Relaxed structures: Fm-3m NbC(100) on Pmmn RuB2(001)

4 cells of NbC(100) on 3 of RuB2(001), with [001] along [010]; the film is strained by +3.8% and −4.1% in the plane and +0.3% along its normal. The learned potential PET-MAD placed the film on the substrate, for up to three pairs of terminations. DFT then relaxed up to 6 Å on each side of the interface, with the rest of the substrate held and the rest of the film rigid, and the same atoms of each slab alone.

The interface (36 B, 24 C, 24 Nb and 18 Ru atoms), relaxed in r2SCAN+rVV10:
102
Lattice="0 4.6449 0 -8.5826 0 0 0 0 38.4" pbc="T T F"
Ru -7.153 2.322 7.163
Ru -4.292 2.322 7.163
Ru -1.431 2.322 7.163
B -5.723 0.849 7.833
B -2.862 0.849 7.833
B -0.002 0.849 7.833
B -5.722 3.797 7.831
B -2.861 3.797 7.831
B 0 3.797 7.831
B -7.153 1.388 8.988
B -4.292 1.388 8.988
B -1.431 1.388 8.988
B -7.152 3.258 8.988
B -4.292 3.258 8.988
B -1.431 3.258 8.988
Ru -5.722 0 9.871
Ru -2.861 0 9.871
Ru 0 0 9.871
Ru -7.153 2.324 11.051
Ru -4.292 2.324 11.051
Ru -1.431 2.324 11.051
B -5.722 0.907 11.905
B -2.861 0.907 11.905
B 0 0.907 11.905
B -5.722 3.738 11.905
B -2.861 3.738 11.905
B 0 3.738 11.905
B -7.152 1.415 13.018
B -4.291 1.415 13.018
B -1.43 1.415 13.018
B -7.152 3.229 13.018
B -4.291 3.229 13.018
B -1.43 3.229 13.018
Ru -2.861 0.007 13.872
Ru -5.722 4.642 13.874
Ru 0.001 4.642 13.874
Ru -7.153 2.291 15.051
Ru -4.29 2.335 15.056
Ru -1.432 2.335 15.056
B -2.861 0.958 15.937
B -8.578 3.702 15.939
B -5.727 3.702 15.938
B -5.711 0.896 15.957
B -0.012 0.897 15.957
B -2.861 3.779 15.965
B -7.152 1.412 17.056
B -4.326 1.516 17.114
B -1.396 1.516 17.115
B -7.153 3.088 17.116
B -4.27 3.209 17.077
B -1.452 3.209 17.077
Ru -2.861 0.146 17.89
Ru -8.547 4.575 17.875
Ru -5.759 4.574 17.875
C -7.158 0.993 19.716
C -2.866 1.041 19.946
C -5.019 3.352 19.864
C -0.713 3.352 19.863
Nb -7.157 3.236 19.978
Nb -4.962 1.098 20.062
Nb -0.77 1.099 20.06
Nb -2.866 3.273 20.125
Nb -7.157 1.016 22.175
C -5.014 1.016 22.195
Nb -2.866 0.981 22.247
C -0.718 1.016 22.195
C -7.157 3.346 22.153
C -2.866 3.348 22.217
Nb -5.024 3.363 22.214
Nb -0.709 3.362 22.213
C -7.157 1.022 24.435
Nb -5.018 1.029 24.408
Nb -0.715 1.028 24.408
Nb -7.158 3.341 24.397
Nb -2.866 3.35 24.408
C -2.866 1.026 24.459
C -5.017 3.341 24.453
C -0.715 3.341 24.453
Nb -7.157 1.025 26.683
C -5.012 1.027 26.682
Nb -2.866 1.025 26.683
C -0.721 1.027 26.682
C -7.158 3.349 26.682
Nb -5.012 3.347 26.683
C -2.867 3.349 26.682
Nb -0.721 3.347 26.683
C -7.159 1.029 28.944
Nb -5.013 1.027 28.88
C -2.868 1.029 28.944
Nb -0.721 1.027 28.88
Nb -7.158 3.35 28.88
Nb -2.867 3.35 28.88
C -5.013 3.351 28.944
C -0.722 3.351 28.944
Nb -7.158 1.029 31.011
Nb -2.867 1.029 31.011
Nb -5.013 3.352 31.011
Nb -0.721 3.352 31.011
C -5.011 1.028 31.234
C -0.72 1.028 31.234
C -7.157 3.351 31.234
C -2.866 3.351 31.234

The strained slab of Fm-3m NbC(100) alone (24 C and 24 Nb atoms), relaxed in r2SCAN+rVV10:
48
Lattice="0 4.6449 0 -8.5826 0 0 0 0 25.6" pbc="T T F"
C -7.16 1.033 7.144
C -2.869 1.033 7.144
C -5.014 3.356 7.144
C -0.723 3.356 7.144
Nb -5.014 1.034 7.324
Nb -0.723 1.034 7.324
Nb -7.16 3.356 7.324
Nb -2.868 3.356 7.324
C -5.014 1.034 9.406
C -0.723 1.034 9.406
C -7.16 3.356 9.406
C -2.868 3.356 9.406
Nb -7.16 1.031 9.462
Nb -2.868 1.031 9.463
Nb -5.014 3.358 9.462
Nb -0.723 3.358 9.463
Nb -5.014 1.034 11.638
Nb -0.723 1.034 11.638
Nb -7.16 3.357 11.638
Nb -2.868 3.356 11.639
C -7.16 1.035 11.696
C -2.868 1.035 11.696
C -5.014 3.355 11.696
C -0.723 3.355 11.696
Nb -7.16 1.033 13.924
C -5.014 1.035 13.924
Nb -2.868 1.033 13.924
C -0.723 1.035 13.924
C -7.16 3.358 13.924
Nb -5.014 3.356 13.924
C -2.869 3.358 13.924
Nb -0.723 3.356 13.924
Nb -5.015 1.035 16.121
Nb -0.724 1.035 16.121
Nb -7.161 3.358 16.121
Nb -2.869 3.358 16.121
C -7.161 1.037 16.185
C -2.87 1.037 16.185
C -5.015 3.359 16.185
C -0.724 3.359 16.185
Nb -7.16 1.037 18.252
Nb -2.869 1.037 18.252
Nb -5.015 3.36 18.252
Nb -0.723 3.36 18.252
C -5.014 1.036 18.476
C -0.722 1.036 18.476
C -7.159 3.359 18.476
C -2.868 3.359 18.476
